Relaxed crystal structures

Mn2OCl4 (I41/amd), relaxed in r2SCAN+U:
{"group": "I4_1/amd", "origin": 1, "cell": {"a": 4.922, "c": 25.08}, "sites": [["O", "4a", 0, 0, 0], ["Mn", "8e", 0, 0, 0.0695], ["Cl", "8e", 0, 0, 0.1646], ["Cl", "8e", 0, 0, 0.3187]]}

Mn4PCl5 (I41/amd), relaxed in r2SCAN+U:
{"group": "I4_1/amd", "origin": 1, "cell": {"a": 5.181, "c": 31.852}, "sites": [["P", "4a", 0, 0, 0], ["Cl", "4b", 0, 0, 0.5], ["Mn", "8e", 0, 0, 0.0797], ["Mn", "8e", 0, 0, 0.2555], ["Cl", "8e", 0, 0, 0.1611], ["Cl", "8e", 0, 0, 0.3331]]}

Mn4NCl5 (C2/c), relaxed in r2SCAN+U:
{"group": "C2/c", "cell": {"a": 7.328, "b": 7.326, "c": 15.111, "beta": 103.9}, "sites": [["Mn", "8f", 0.0758, 0.1001, 0.3864], ["Mn", "8f", 0.2129, 0.3347, 0.2512], ["N", "4e", 0, 0.1513, 0.25], ["Cl", "4e", 0, 0.634, 0.25], ["Cl", "8f", 0.1629, 0.1227, 0.5781], ["Cl", "8f", 0.1637, 0.3752, 0.0875]]}

Mg4NCl5 (C2/c), relaxed in r2SCAN+U:
{"group": "C2/c", "cell": {"a": 7.046, "b": 7.024, "c": 15.475, "beta": 103.31}, "sites": [["Mg", "8f", 0.068, 0.1157, 0.3845], ["Mg", "8f", 0.2233, 0.353, 0.2496], ["N", "4e", 0, 0.1475, 0.25], ["Cl", "4e", 0, 0.634, 0.25], ["Cl", "8f", 0.1667, 0.1243, 0.5817], ["Cl", "8f", 0.1676, 0.3758, 0.0884]]}

MnMo2Cl6 (P42/mmc), relaxed in r2SCAN+U:
{"group": "P4_2/mmc", "cell": {"a": 4.96, "c": 18.336}, "sites": [["Mn", "2c", 0, 0.5, 0], ["Mo", "4g", 0, 0, 0.1666], ["Cl", "2a", 0, 0, 0], ["Cl", "2b", 0.5, 0.5, 0], ["Cl", "4i", 0, 0.5, 0.1443], ["Cl", "4i", 0, 0.5, 0.3328]]}

MnTi2Cl6 (C2/c), relaxed in r2SCAN+U:
{"group": "C2/c", "cell": {"a": 7.266, "b": 7.225, "c": 17.027, "beta": 102.09}, "sites": [["Mn", "4e", 0, 0.1269, 0.25], ["Ti", "8f", 0.1719, 0.3814, 0.0848], ["Cl", "8f", 0.07, 0.1312, 0.4005], ["Cl", "8f", 0.0804, 0.363, 0.9308], ["Cl", "8f", 0.243, 0.3813, 0.2372]]}
